Relaxed structures from a DFT study of SiBrI2 adsorbed on Si/Ti-terminated C54-TiSi2(131) (axes a < b < c)

They can include metastable forms and reference structures, such as a clean host or a free molecule. Learned potentials proposed many of the starting structures, and made any amorphous part.

A slab (BrI2Si49Ti24), relaxed in rev-vdW-DF2 with the first 36 atoms held:
76
Lattice="11.2998 0 0 -0.3276 9.7828 0 0 0 25" pbc="T T F"
Ti 2.534 0.134 6.02
Si -0.004 1.211 6
Si 8.731 2.317 6.04
Ti 6.192 3.394 6.02
Si 3.653 4.472 6
Si 1.088 5.578 6.04
Ti 9.849 6.655 6.02
Si 7.311 7.733 6
Si 4.746 8.839 6.04
Si 6.667 0.95 6.575
Si 4.103 2.057 6.615
Ti 1.564 3.134 6.596
Si 10.325 4.211 6.575
Si 7.76 5.317 6.615
Ti 5.221 6.395 6.596
Si 2.682 7.472 6.575
Si 0.117 8.578 6.615
Ti 8.879 9.656 6.596
Si 4.083 0.167 8.302
Si 1.518 1.274 8.342
Ti 10.279 2.351 8.322
Si 7.74 3.428 8.302
Si 5.175 4.535 8.342
Ti 2.636 5.612 8.322
Si 0.098 6.689 8.302
Si 8.832 7.796 8.342
Ti 6.294 8.873 8.322
Si 8.189 1.013 8.918
Ti 5.651 2.09 8.898
Si 3.112 3.168 8.878
Si 0.547 4.274 8.918
Ti 9.308 5.351 8.898
Si 6.769 6.428 8.878
Si 4.204 7.535 8.918
Ti 1.666 8.612 8.898
Si 10.427 9.69 8.878
Si 0.517 2.415 10.632
Si 4.183 5.638 10.627
Si 7.824 8.92 10.62
Si 5.595 0.258 10.688
Ti 3.063 1.32 10.667
Si 9.244 3.52 10.689
Ti 6.708 4.59 10.675
Si 1.606 6.787 10.684
Ti 10.353 7.863 10.694
Si 10.835 5.397 11.119
Ti 9.742 1.047 11.154
Si 7.233 2.135 11.184
Si 4.638 3.215 11.237
Ti 5.749 7.561 11.175
Si 3.232 8.655 11.223
Si 0.963 0.011 11.255
Ti 2.087 4.319 11.258
Si 8.247 6.532 11.269
Ti 7.123 0.286 12.892
Si 4.674 1.295 12.917
Ti 10.821 3.554 12.924
Si 8.352 4.55 12.896
Ti 3.147 6.767 12.904
Si 1.92 2.415 12.993
Si 5.679 5.766 12.983
Si 0.598 7.977 13.012
Si 9.258 9.049 12.966
Si 0.87 5.636 13.319
Si 3.803 4.256 13.402
Ti 9.781 6.598 13.425
Si 11.199 1.046 13.473
Si 8.799 2.07 13.482
Si 7.244 7.593 13.489
Si 4.798 8.572 13.503
Ti 2.567 0.011 13.617
Ti 6.232 3.256 13.571
Si 1.896 4.124 14.796
I 2.63 0.105 16.21
I 6.1 3.375 16.168
Br 1.662 4.011 17.034

A slab (BrI2Si49Ti24), relaxed in rev-vdW-DF2 with the first 36 atoms held:
76
Lattice="11.2998 0 0 -0.3276 9.7828 0 0 0 25" pbc="T T F"
Ti 2.534 0.134 6.02
Si -0.004 1.211 6
Si 8.731 2.317 6.04
Ti 6.192 3.394 6.02
Si 3.653 4.472 6
Si 1.088 5.578 6.04
Ti 9.849 6.655 6.02
Si 7.311 7.733 6
Si 4.746 8.839 6.04
Si 6.667 0.95 6.575
Si 4.103 2.057 6.615
Ti 1.564 3.134 6.596
Si 10.325 4.211 6.575
Si 7.76 5.317 6.615
Ti 5.221 6.395 6.596
Si 2.682 7.472 6.575
Si 0.117 8.578 6.615
Ti 8.879 9.656 6.596
Si 4.083 0.167 8.302
Si 1.518 1.274 8.342
Ti 10.279 2.351 8.322
Si 7.74 3.428 8.302
Si 5.175 4.535 8.342
Ti 2.636 5.612 8.322
Si 0.098 6.689 8.302
Si 8.832 7.796 8.342
Ti 6.294 8.873 8.322
Si 8.189 1.013 8.918
Ti 5.651 2.09 8.898
Si 3.112 3.168 8.878
Si 0.547 4.274 8.918
Ti 9.308 5.351 8.898
Si 6.769 6.428 8.878
Si 4.204 7.535 8.918
Ti 1.666 8.612 8.898
Si 10.427 9.69 8.878
Si 0.525 2.38 10.641
Si 4.174 5.653 10.623
Si 7.831 8.915 10.623
Si 5.591 0.26 10.687
Ti 3.053 1.329 10.677
Si 9.262 3.516 10.684
Ti 6.698 4.599 10.652
Si 1.616 6.769 10.68
Ti 10.363 7.842 10.683
Ti 9.734 1.027 11.225
Si 7.212 2.153 11.185
Ti 2.108 4.293 11.178
Si 10.883 5.394 11.203
Ti 5.744 7.567 11.179
Si 3.243 8.664 11.181
Si 4.613 3.265 11.294
Si 8.266 6.528 11.256
Si 0.636 9.767 11.277
Si 8.263 4.59 12.815
Ti 7.128 0.267 12.883
Si 4.676 1.291 12.91
Ti 3.139 6.791 12.888
Si 0.695 7.765 12.898
Si 1.981 2.494 12.988
Ti 10.735 3.549 12.953
Si 5.628 5.744 12.958
Si 9.268 8.955 12.978
Si 0.04 0.981 13.428
Si 8.684 2.13 13.434
Ti 2.219 9.774 13.443
Ti 6.213 3.283 13.545
Si 3.623 4.302 13.498
Si 1.175 5.281 13.512
Ti 9.865 6.488 13.548
Si 7.202 7.573 13.484
Si 4.759 8.614 13.521
Si 9.875 3.935 15.308
I 7.236 3.774 16.121
I 9.911 6.679 16.256
Br 10.884 3.083 17.155

A slab (BrI2Si49Ti24), relaxed in rev-vdW-DF2 with the first 36 atoms held:
76
Lattice="11.2998 0 0 -0.3276 9.7828 0 0 0 25" pbc="T T F"
Ti 2.534 0.134 6.02
Si -0.004 1.211 6
Si 8.731 2.317 6.04
Ti 6.192 3.394 6.02
Si 3.653 4.472 6
Si 1.088 5.578 6.04
Ti 9.849 6.655 6.02
Si 7.311 7.733 6
Si 4.746 8.839 6.04
Si 6.667 0.95 6.575
Si 4.103 2.057 6.615
Ti 1.564 3.134 6.596
Si 10.325 4.211 6.575
Si 7.76 5.317 6.615
Ti 5.221 6.395 6.596
Si 2.682 7.472 6.575
Si 0.117 8.578 6.615
Ti 8.879 9.656 6.596
Si 4.083 0.167 8.302
Si 1.518 1.274 8.342
Ti 10.279 2.351 8.322
Si 7.74 3.428 8.302
Si 5.175 4.535 8.342
Ti 2.636 5.612 8.322
Si 0.098 6.689 8.302
Si 8.832 7.796 8.342
Ti 6.294 8.873 8.322
Si 8.189 1.013 8.918
Ti 5.651 2.09 8.898
Si 3.112 3.168 8.878
Si 0.547 4.274 8.918
Ti 9.308 5.351 8.898
Si 6.769 6.428 8.878
Si 4.204 7.535 8.918
Ti 1.666 8.612 8.898
Si 10.427 9.69 8.878
Si 0.515 2.386 10.623
Ti 6.713 4.57 10.643
Si 4.169 5.654 10.614
Si 7.838 8.903 10.634
Si 5.594 0.267 10.697
Ti 3.045 1.334 10.686
Si 9.262 3.511 10.673
Si 1.621 6.785 10.687
Ti 10.363 7.853 10.675
Ti 9.736 1.037 11.203
Si 7.229 2.14 11.206
Ti 2.086 4.299 11.181
Si 10.895 5.407 11.182
Si 8.289 6.484 11.24
Ti 5.741 7.569 11.244
Si 3.239 8.675 11.188
Si 0.95 0 11.282
Si 4.619 3.262 11.275
Ti 7.126 0.292 12.909
Ti 10.787 3.538 12.88
Si 8.328 4.562 12.875
Si 5.598 5.667 12.866
Ti 3.152 6.804 12.903
Si 0.697 7.804 12.908
Si 4.673 1.328 12.951
Si 1.971 2.482 12.967
Si 9.323 9.003 12.985
Si 7.291 7.565 13.382
Ti 2.537 0.019 13.453
Si 11.26 1.059 13.495
Si 8.764 2.097 13.519
Ti 6.22 3.3 13.542
Si 3.552 4.317 13.481
Si 1.113 5.353 13.498
Ti 9.87 6.519 13.511
Si 4.683 8.703 13.512
Si 6.994 6.822 15.659
Br 9.425 6.613 16.068
I 6.441 4.191 16.18
I 6.214 8.227 17.6

A slab (BrI2Si49Ti24), relaxed in rev-vdW-DF2 with the first 36 atoms held:
76
Lattice="11.2998 0 0 -0.3276 9.7828 0 0 0 25" pbc="T T F"
Ti 2.534 0.134 6.02
Si -0.004 1.211 6
Si 8.731 2.317 6.04
Ti 6.192 3.394 6.02
Si 3.653 4.472 6
Si 1.088 5.578 6.04
Ti 9.849 6.655 6.02
Si 7.311 7.733 6
Si 4.746 8.839 6.04
Si 6.667 0.95 6.575
Si 4.103 2.057 6.615
Ti 1.564 3.134 6.596
Si 10.325 4.211 6.575
Si 7.76 5.317 6.615
Ti 5.221 6.395 6.596
Si 2.682 7.472 6.575
Si 0.117 8.578 6.615
Ti 8.879 9.656 6.596
Si 4.083 0.167 8.302
Si 1.518 1.274 8.342
Ti 10.279 2.351 8.322
Si 7.74 3.428 8.302
Si 5.175 4.535 8.342
Ti 2.636 5.612 8.322
Si 0.098 6.689 8.302
Si 8.832 7.796 8.342
Ti 6.294 8.873 8.322
Si 8.189 1.013 8.918
Ti 5.651 2.09 8.898
Si 3.112 3.168 8.878
Si 0.547 4.274 8.918
Ti 9.308 5.351 8.898
Si 6.769 6.428 8.878
Si 4.204 7.535 8.918
Ti 1.666 8.612 8.898
Si 10.427 9.69 8.878
Si 0.516 2.392 10.621
Si 4.183 5.641 10.642
Si 7.833 8.913 10.624
Si 5.601 0.247 10.68
Ti 3.049 1.321 10.682
Si 9.249 3.521 10.687
Ti 6.712 4.59 10.677
Si 1.621 6.776 10.683
Ti 10.356 7.86 10.653
Ti 9.729 1.045 11.179
Si 7.227 2.142 11.181
Ti 2.092 4.286 11.219
Si 10.87 5.413 11.184
Ti 5.766 7.554 11.18
Si 3.239 8.657 11.204
Si 0.952 0.007 11.256
Si 4.62 3.246 11.281
Si 8.271 6.526 11.296
Si 0.626 7.852 12.816
Ti 7.125 0.269 12.888
Si 4.68 1.242 12.898
Ti 10.786 3.527 12.883
Si 8.335 4.552 12.911
Si 1.954 2.438 12.978
Si 5.64 5.751 12.986
Ti 3.095 6.81 12.951
Si 9.287 9.005 12.959
Ti 6.204 3.253 13.445
Si 3.693 4.249 13.435
Si 1.044 5.39 13.427
Si 11.188 1.052 13.48
Si 8.743 2.093 13.521
Ti 9.875 6.545 13.548
Si 7.283 7.562 13.499
Si 4.837 8.541 13.512
Ti 2.22 9.755 13.552
Si 2.273 7.229 15.303
I 10.921 7.048 16.116
Br 2.22 9.768 16.066
I 3.435 6.386 17.353

A slab (BrI2Si49Ti24), relaxed in rev-vdW-DF2 with the first 36 atoms held:
76
Lattice="11.2998 0 0 -0.3276 9.7828 0 0 0 25" pbc="T T F"
Ti 2.534 0.134 6.02
Si -0.004 1.211 6
Si 8.731 2.317 6.04
Ti 6.192 3.394 6.02
Si 3.653 4.472 6
Si 1.088 5.578 6.04
Ti 9.849 6.655 6.02
Si 7.311 7.733 6
Si 4.746 8.839 6.04
Si 6.667 0.95 6.575
Si 4.103 2.057 6.615
Ti 1.564 3.134 6.596
Si 10.325 4.211 6.575
Si 7.76 5.317 6.615
Ti 5.221 6.395 6.596
Si 2.682 7.472 6.575
Si 0.117 8.578 6.615
Ti 8.879 9.656 6.596
Si 4.083 0.167 8.302
Si 1.518 1.274 8.342
Ti 10.279 2.351 8.322
Si 7.74 3.428 8.302
Si 5.175 4.535 8.342
Ti 2.636 5.612 8.322
Si 0.098 6.689 8.302
Si 8.832 7.796 8.342
Ti 6.294 8.873 8.322
Si 8.189 1.013 8.918
Ti 5.651 2.09 8.898
Si 3.112 3.168 8.878
Si 0.547 4.274 8.918
Ti 9.308 5.351 8.898
Si 6.769 6.428 8.878
Si 4.204 7.535 8.918
Ti 1.666 8.612 8.898
Si 10.427 9.69 8.878
Si 0.518 2.403 10.641
Si 4.164 5.656 10.649
Ti 10.358 7.839 10.649
Si 7.853 8.927 10.615
Si 5.593 0.245 10.68
Ti 3.058 1.325 10.683
Si 9.241 3.528 10.7
Ti 6.697 4.609 10.679
Si 1.631 6.761 10.678
Ti 5.771 7.56 11.124
Si 7.192 2.154 11.15
Ti 2.082 4.294 11.248
Si 10.842 5.391 11.186
Si 8.272 6.532 11.249
Si 3.237 8.643 11.191
Si 0.646 9.765 11.174
Ti 9.731 1.062 11.286
Si 4.594 3.273 11.3
Si 0.608 7.854 12.819
Ti 7.137 0.271 12.863
Si 4.678 1.289 12.908
Si 8.275 4.642 12.938
Si 2.026 2.455 13.012
Ti 10.787 3.503 12.97
Si 5.628 5.802 12.978
Ti 3.122 6.871 13.014
Si 9.262 8.961 12.977
Si 0.123 0.873 13.31
Si 8.518 2.242 13.367
Ti 6.155 3.312 13.438
Si 1.056 5.448 13.37
Si 4.893 8.586 13.418
Si 3.673 4.33 13.485
Ti 9.846 6.546 13.532
Si 7.248 7.58 13.471
Ti 2.247 9.724 13.513
Br 10.436 2.846 15.619
Si 0.664 4.778 15.66
I 2.478 8.192 15.78
I 9.997 6.622 16.241
